Relaxed structures from a DFT study of C on Si's site next to N on Si's site in Si (Fd-3m)

They can include metastable forms, forms that only their symmetry keeps from distorting, and reference structures, such as a clean host or a free molecule. Many lattices were held, and may come from another functional. Learned potentials proposed many of the starting structures, and made any amorphous part.

A supercell with the defect (1 C, 1 N and 214 Si atoms, net moment 1 μB), relaxed in r2SCAN:
216
Lattice="16.3327 0 0 0 0 16.3327 0 -16.3327 0" pbc="T T T"
Si 0.677 -15.655 0.684
Si 6.097 -15.663 0.672
Si 11.559 -15.653 0.701
Si 3.395 -12.945 0.679
Si 8.84 -12.934 0.689
Si 14.289 -12.922 0.702
Si 0.682 -10.21 0.68
Si 6.125 -10.212 0.677
Si 11.572 -10.203 0.686
Si 3.407 -7.491 0.657
Si 8.853 -7.484 0.673
Si 14.303 -7.459 0.668
Si 0.683 -4.759 0.668
Si 6.133 -4.763 0.657
Si 11.585 -4.755 0.672
Si 3.399 -2.042 0.67
Si 8.848 -2.043 0.68
Si 14.294 -2.039 0.681
Si 7.482 -11.573 2.047
Si 4.763 -8.854 2.034
Si 10.21 -8.844 2.043
Si 15.653 -8.845 2.042
Si 2.047 -6.135 2.018
Si 7.495 -6.122 2.031
Si 12.941 -6.11 2.047
Si 4.776 -3.405 2.02
Si 15.659 -3.402 2.04
Si 2.04 -0.687 2.042
Si 7.483 -0.683 2.045
Si 4.749 -14.303 2.053
Si 10.2 -14.293 2.063
Si 15.651 -14.298 2.054
Si 2.032 -11.6 2.057
Si 12.927 -11.564 2.063
Si 10.241 -3.394 2.053
Si 12.936 -0.683 2.052
Si 3.391 -15.67 3.424
Si 8.858 -15.668 3.431
Si 14.296 -15.66 3.416
Si 6.126 -12.947 3.406
Si 11.573 -12.939 3.425
Si 3.407 -10.233 3.397
Si 8.853 -10.215 3.404
Si 14.303 -10.221 3.429
Si 0.695 -7.488 3.401
Si 6.139 -7.498 3.391
Si 11.584 -7.488 3.4
Si 3.426 -4.786 3.369
Si 8.872 -4.767 3.394
Si 14.309 -4.756 3.419
Si 0.69 -2.054 3.409
Si 6.125 -2.054 3.405
Si 0.682 -12.982 3.454
Si 11.622 -2.049 3.452
Si 4.782 -6.14 4.749
Si 2.075 -3.435 4.73
Si 2.024 -14.377 4.849
Si 7.479 -14.306 4.781
Si 12.941 -14.304 4.787
Si 4.76 -11.596 4.771
Si 10.208 -11.573 4.777
Si 15.652 -11.612 4.806
Si 2.048 -8.87 4.753
Si 7.495 -8.857 4.766
Si 12.941 -8.842 4.777
Si 10.235 -6.123 4.766
Si 15.67 -6.12 4.768
Si 7.51 -3.408 4.752
Si 13.02 -3.387 4.849
Si 4.756 -0.698 4.774
Si 10.252 -0.685 4.804
Si 15.661 -0.689 4.774
Si 6.106 -15.67 6.138
Si 3.39 -12.961 6.139
Si 8.852 -12.948 6.136
Si 0.683 -10.221 6.13
Si 6.133 -10.233 6.125
Si 11.585 -10.218 6.133
Si 3.427 -7.521 6.103
Si 8.872 -7.496 6.122
Si 14.308 -7.47 6.133
Si 0.729 -4.77 6.119
Si 6.161 -4.785 6.103
Si 11.6 -4.755 6.134
Si 3.406 -2.091 6.124
Si 8.858 -2.045 6.13
Si 11.638 -15.672 6.193
Si 14.307 -13.002 6.193
Si 0.671 -15.796 6.257
Si 14.436 -2.033 6.256
Si 4.679 -14.377 7.505
Si 10.223 -14.304 7.498
Si 2.037 -11.583 7.493
Si 7.472 -11.603 7.498
Si 12.941 -11.586 7.499
Si 4.776 -8.869 7.483
Si 10.241 -8.836 7.493
Si 15.659 -8.848 7.486
Si 2.076 -6.159 7.452
Si 7.511 -6.136 7.48
Si 13.02 -6.04 7.5
Si 4.8 -3.433 7.454
Si 10.224 -3.401 7.487
Si 7.487 -0.687 7.488
Si 15.648 -14.396 7.606
Si 16.014 -3.27 7.619
Si 1.908 -1.04 7.621
Si 13.035 -0.678 7.606
N 1.02 -2.383 8.507
Si 6.072 -12.981 8.849
Si 3.399 -10.218 8.847
Si 8.848 -10.21 8.846
Si 0.69 -7.479 8.835
Si 6.126 -7.484 8.834
Si 11.621 -7.437 8.84
Si 3.407 -4.767 8.797
Si 8.859 -4.76 8.844
Si 6.12 -2.049 8.84
Si 3.27 -15.795 8.859
Si 8.844 -15.656 8.852
Si 0.674 -12.943 8.854
Si 11.572 -12.936 8.859
Si 14.295 -10.208 8.85
Si 14.434 -4.634 8.855
Si 11.582 -2.038 8.852
Si 14.405 -15.767 9.142
Si 1.908 -3.268 9.846
Si 1.921 -14.394 10.213
Si 7.473 -14.297 10.209
Si 4.721 -11.61 10.212
Si 10.205 -11.569 10.219
Si 15.647 -11.572 10.214
Si 2.039 -8.845 10.201
Si 7.484 -8.843 10.206
Si 12.936 -8.836 10.205
Si 4.756 -6.114 10.19
Si 10.253 -6.084 10.204
Si 15.66 -6.113 10.2
Si 7.488 -3.4 10.2
Si 13.036 -3.282 10.21
Si 4.753 -0.685 10.203
Si 10.211 -0.676 10.212
Si 12.919 -14.281 10.254
C 15.306 -0.332 10.555
Si 0.673 -4.633 11.427
Si 3.27 -2.03 11.426
Si 0.385 -15.766 11.456
Si 14.405 -1.745 11.454
Si 6.109 -15.654 11.567
Si 11.538 -15.628 11.593
Si 3.332 -12.999 11.557
Si 8.823 -12.92 11.571
Si 14.265 -12.9 11.594
Si 0.676 -10.205 11.566
Si 6.096 -10.215 11.558
Si 11.558 -10.187 11.568
Si 3.391 -7.465 11.551
Si 8.857 -7.457 11.555
Si 14.296 -7.473 11.561
Si 6.106 -4.75 11.551
Si 11.638 -4.696 11.55
Si 8.844 -2.037 11.566
Si 2.025 -6.038 12.844
Si 4.678 -3.382 12.843
Si 15.65 -3.281 12.824
Si 1.92 -0.676 12.826
Si 4.739 -14.298 12.923
Si 10.175 -14.273 12.948
Si 15.607 -14.279 12.942
Si 2.029 -11.581 12.922
Si 7.463 -11.559 12.932
Si 12.91 -11.536 12.948
Si 4.748 -8.835 12.918
Si 10.2 -8.824 12.928
Si 15.651 -8.834 12.923
Si 7.478 -6.106 12.916
Si 12.941 -6.1 12.916
Si 10.223 -3.389 12.916
Si 7.473 -0.679 12.923
Si 12.917 -0.635 12.941
Si 3.332 -15.666 14.222
Si 0.683 -7.436 14.24
Si 14.308 -4.695 14.22
Si 6.073 -2.04 14.24
Si 8.824 -15.65 14.301
Si 14.265 -15.628 14.321
Si 0.669 -12.932 14.29
Si 6.103 -12.931 14.29
Si 11.556 -12.919 14.302
Si 3.395 -10.21 14.277
Si 8.84 -10.2 14.287
Si 14.289 -10.186 14.3
Si 6.125 -7.482 14.275
Si 11.573 -7.463 14.283
Si 8.852 -4.752 14.274
Si 3.391 -4.75 14.261
Si 0.674 -2.035 14.279
Si 11.571 -2.031 14.287
Si 2.03 -14.299 15.64
Si 2.032 -8.831 15.621
Si 7.482 -8.841 15.648
Si 4.76 -6.116 15.625
Si 10.208 -6.11 15.648
Si 15.652 -6.082 15.608
Si 2.038 -3.396 15.638
Si 7.472 -3.389 15.619
Si 12.941 -3.39 15.635
Si 4.721 -0.676 15.61
Si 15.647 -0.673 15.649
Si 7.464 -14.289 15.661
Si 12.911 -14.273 15.683
Si 4.75 -11.567 15.654
Si 10.197 -11.56 15.661
Si 15.64 -11.566 15.655
Si 12.927 -8.825 15.657
Si 10.205 -0.671 15.653

A supercell with the defect (1 C, 1 N and 62 Si atoms, net moment 1 μB), relaxed in r2SCAN:
64
Lattice="10.8884 0 0 0 0 10.8885 0 -10.8885 0" pbc="T T T"
Si 8.729 -2.03 0.55
Si 5.833 -10.317 0.572
Si 6.12 -4.653 0.556
Si 3.515 -1.75 0.569
Si 0.641 -10.185 0.703
Si 8.79 -7.52 0.658
Si 3.376 -7.442 0.707
Si 0.71 -4.703 0.654
Si 4.767 -3.29 1.948
Si 7.375 -0.68 1.949
Si 7.464 -6.08 1.974
Si 10.16 -3.375 1.974
Si 4.716 -8.827 2.057
Si 10.162 -8.831 2.059
Si 2.021 -6.069 2.061
Si 2.023 -0.636 2.059
Si 3.379 -10.185 3.441
Si 8.792 -10.238 3.37
Si 0.68 -7.485 3.404
Si 6.129 -7.49 3.404
Si 8.866 -4.781 3.353
Si 3.429 -4.703 3.372
Si 0.681 -2.047 3.404
Si 6.129 -2.049 3.401
Si 7.517 -3.431 4.722
Si 7.464 -8.917 4.805
Si 2.025 -8.831 4.81
Si 4.76 -6.117 4.767
Si 10.215 -6.132 4.757
Si 2.11 -3.376 4.813
Si 4.763 -0.678 4.765
Si 10.202 -0.683 4.771
Si 8.867 -7.541 6.106
Si 0.73 -4.782 6.106
Si 6.173 -4.776 6.115
Si 8.853 -2.089 6.12
Si 6.109 -10.341 6.242
Si 0.716 -10.239 6.18
Si 3.427 -7.521 6.181
Si 3.534 -2.029 6.243
Si 10.168 -8.917 7.508
Si 7.518 -6.17 7.454
Si 2.11 -6.08 7.505
Si 10.252 -3.431 7.457
Si 4.76 -8.935 7.593
Si 5.119 -3.274 7.612
Si 7.354 -1.032 7.617
Si 2.136 -0.678 7.598
N 6.462 -2.389 8.51
Si 0.68 -7.49 8.843
Si 6.128 -7.49 8.843
Si 8.857 -4.775 8.798
Si 0.684 -2.047 8.843
Si 8.728 -10.34 8.862
Si 3.526 -4.653 8.85
Si 3.512 -10.317 9.139
Si 7.359 -3.274 9.852
Si 7.379 -8.934 10.213
Si 4.762 -6.117 10.208
Si 10.203 -6.117 10.211
Si 2.135 -3.29 10.205
Si 10.205 -0.678 10.208
Si 2.025 -8.827 10.256
C 4.42 -0.328 10.552

A supercell with the defect (1 C, 1 N and 62 Si atoms, net moment 1 μB), relaxed in HSE06:
64
Lattice="10.8884 0 0 0 0 10.8885 0 -10.8885 0" pbc="T T T"
Si 8.728 -2.031 0.547
Si 5.834 -10.31 0.581
Si 6.121 -4.653 0.554
Si 3.507 -1.751 0.576
Si 0.637 -10.184 0.705
Si 8.789 -7.521 0.657
Si 3.374 -7.439 0.709
Si 0.71 -4.703 0.653
Si 4.768 -3.29 1.947
Si 7.374 -0.682 1.948
Si 7.464 -6.08 1.972
Si 10.161 -3.375 1.972
Si 4.713 -8.823 2.06
Si 10.16 -8.83 2.059
Si 2.021 -6.069 2.061
Si 2.021 -0.632 2.061
Si 3.378 -10.183 3.444
Si 8.791 -10.24 3.369
Si 0.679 -7.485 3.404
Si 6.13 -7.489 3.405
Si 8.867 -4.783 3.351
Si 3.429 -4.704 3.372
Si 0.68 -2.047 3.404
Si 6.129 -2.049 3.401
Si 7.518 -3.433 4.718
Si 7.463 -8.919 4.805
Si 2.025 -8.83 4.811
Si 4.761 -6.117 4.767
Si 10.216 -6.132 4.756
Si 2.113 -3.376 4.812
Si 4.763 -0.678 4.765
Si 10.203 -0.683 4.771
Si 8.868 -7.544 6.105
Si 0.732 -4.783 6.106
Si 6.177 -4.777 6.114
Si 8.854 -2.093 6.118
Si 6.11 -10.344 6.243
Si 0.716 -10.239 6.181
Si 3.428 -7.521 6.182
Si 3.537 -2.03 6.244
Si 10.169 -8.919 7.509
Si 7.52 -6.173 7.452
Si 2.114 -6.08 7.506
Si 10.254 -3.433 7.455
Si 4.761 -8.936 7.593
Si 5.127 -3.274 7.611
Si 7.356 -1.038 7.616
Si 2.137 -0.68 7.598
N 6.463 -2.388 8.51
Si 0.679 -7.487 8.841
Si 6.128 -7.49 8.843
Si 8.857 -4.777 8.795
Si 0.683 -2.047 8.843
Si 8.728 -10.343 8.86
Si 3.529 -4.651 8.851
Si 3.503 -10.31 9.14
Si 7.36 -3.274 9.846
Si 7.379 -8.935 10.211
Si 4.762 -6.117 10.208
Si 10.203 -6.117 10.21
Si 2.135 -3.289 10.204
Si 10.205 -0.678 10.208
Si 2.022 -8.823 10.259
C 4.411 -0.32 10.561

A supercell with the defect (1 C, 1 N and 62 Si atoms, net moment 1 μB), relaxed in PBEsol:
64
Lattice="10.8884 0 0 0 0 10.8885 0 -10.8885 0" pbc="T T T"
Si 8.725 -2.032 0.543
Si 5.817 -10.329 0.559
Si 6.124 -4.651 0.553
Si 3.525 -1.729 0.558
Si 0.644 -10.185 0.701
Si 8.786 -7.522 0.658
Si 3.377 -7.445 0.706
Si 0.713 -4.697 0.651
Si 4.761 -3.281 1.939
Si 7.369 -0.673 1.94
Si 7.46 -6.078 1.975
Si 10.155 -3.37 1.973
Si 4.722 -8.828 2.057
Si 10.159 -8.831 2.061
Si 2.019 -6.065 2.064
Si 2.02 -0.643 2.061
Si 3.381 -10.185 3.437
Si 8.789 -10.243 3.367
Si 0.684 -7.487 3.401
Si 6.129 -7.491 3.409
Si 8.869 -4.784 3.35
Si 3.433 -4.697 3.369
Si 6.133 -2.05 3.395
Si 0.679 -2.048 3.406
Si 7.517 -3.432 4.723
Si 7.461 -8.92 4.81
Si 2.023 -8.83 4.814
Si 4.755 -6.116 4.768
Si 10.215 -6.132 4.758
Si 2.113 -3.37 4.817
Si 4.765 -0.678 4.762
Si 10.199 -0.681 4.773
Si 8.869 -7.543 6.104
Si 0.734 -4.782 6.103
Si 6.17 -4.777 6.113
Si 8.854 -2.087 6.121
Si 6.109 -10.346 6.248
Si 0.717 -10.242 6.182
Si 3.428 -7.522 6.186
Si 3.541 -2.03 6.247
Si 10.162 -8.92 7.512
Si 7.518 -6.169 7.455
Si 2.11 -6.076 7.511
Si 10.252 -3.431 7.458
Si 4.75 -8.941 7.598
Si 5.121 -3.274 7.613
Si 7.35 -1.036 7.621
Si 2.144 -0.671 7.602
N 6.465 -2.399 8.506
Si 0.675 -7.489 8.842
Si 6.13 -7.494 8.842
Si 8.86 -4.776 8.802
Si 3.53 -4.649 8.848
Si 0.69 -2.048 8.84
Si 8.721 -10.344 8.863
Si 3.522 -10.327 9.153
Si 7.358 -3.273 9.85
Si 7.373 -8.939 10.223
Si 2.025 -8.827 10.249
Si 4.762 -6.119 10.209
Si 10.202 -6.116 10.218
Si 2.144 -3.281 10.212
Si 10.207 -0.678 10.206
C 4.422 -0.325 10.547

A supercell with the defect (1 C, 1 N and 62 Si atoms, net moment 1 μB), relaxed in RPBE:
64
Lattice="10.8884 0 0 0 0 10.8885 0 -10.8885 0" pbc="T T T"
Si 8.728 -2.032 0.549
Si 5.83 -10.323 0.565
Si 6.123 -4.653 0.557
Si 3.522 -1.742 0.563
Si 0.643 -10.186 0.701
Si 8.789 -7.521 0.657
Si 3.377 -7.443 0.705
Si 0.711 -4.7 0.651
Si 4.763 -3.288 1.944
Si 7.373 -0.676 1.945
Si 7.462 -6.079 1.975
Si 10.158 -3.372 1.974
Si 4.721 -8.827 2.056
Si 10.16 -8.831 2.06
Si 2.02 -6.067 2.062
Si 2.021 -0.641 2.06
Si 3.38 -10.186 3.437
Si 8.79 -10.241 3.369
Si 0.682 -7.486 3.402
Si 6.13 -7.49 3.406
Si 8.868 -4.782 3.351
Si 3.431 -4.7 3.371
Si 0.68 -2.049 3.405
Si 6.131 -2.05 3.398
Si 7.516 -3.432 4.723
Si 7.461 -8.918 4.807
Si 2.024 -8.831 4.812
Si 4.757 -6.117 4.767
Si 10.215 -6.132 4.758
Si 2.11 -3.373 4.814
Si 4.764 -0.679 4.763
Si 10.201 -0.682 4.772
Si 8.868 -7.542 6.105
Si 0.732 -4.783 6.105
Si 6.17 -4.777 6.114
Si 8.854 -2.087 6.12
Si 6.11 -10.341 6.244
Si 0.716 -10.241 6.181
Si 3.429 -7.522 6.183
Si 3.534 -2.031 6.243
Si 10.166 -8.918 7.511
Si 7.518 -6.169 7.455
Si 2.111 -6.08 7.509
Si 10.252 -3.431 7.458
Si 4.754 -8.938 7.595
Si 5.113 -3.275 7.612
Si 7.354 -1.026 7.617
Si 2.14 -0.674 7.599
N 6.452 -2.382 8.519
Si 0.678 -7.489 8.841
Si 6.129 -7.491 8.842
Si 8.859 -4.776 8.802
Si 3.525 -4.651 8.848
Si 0.687 -2.047 8.842
Si 8.726 -10.339 8.861
Si 3.519 -10.323 9.144
Si 7.36 -3.275 9.859
Si 7.377 -8.935 10.218
Si 4.762 -6.117 10.208
Si 10.204 -6.118 10.215
Si 2.139 -3.287 10.21
Si 10.205 -0.678 10.207
Si 2.025 -8.828 10.251
C 4.429 -0.333 10.544
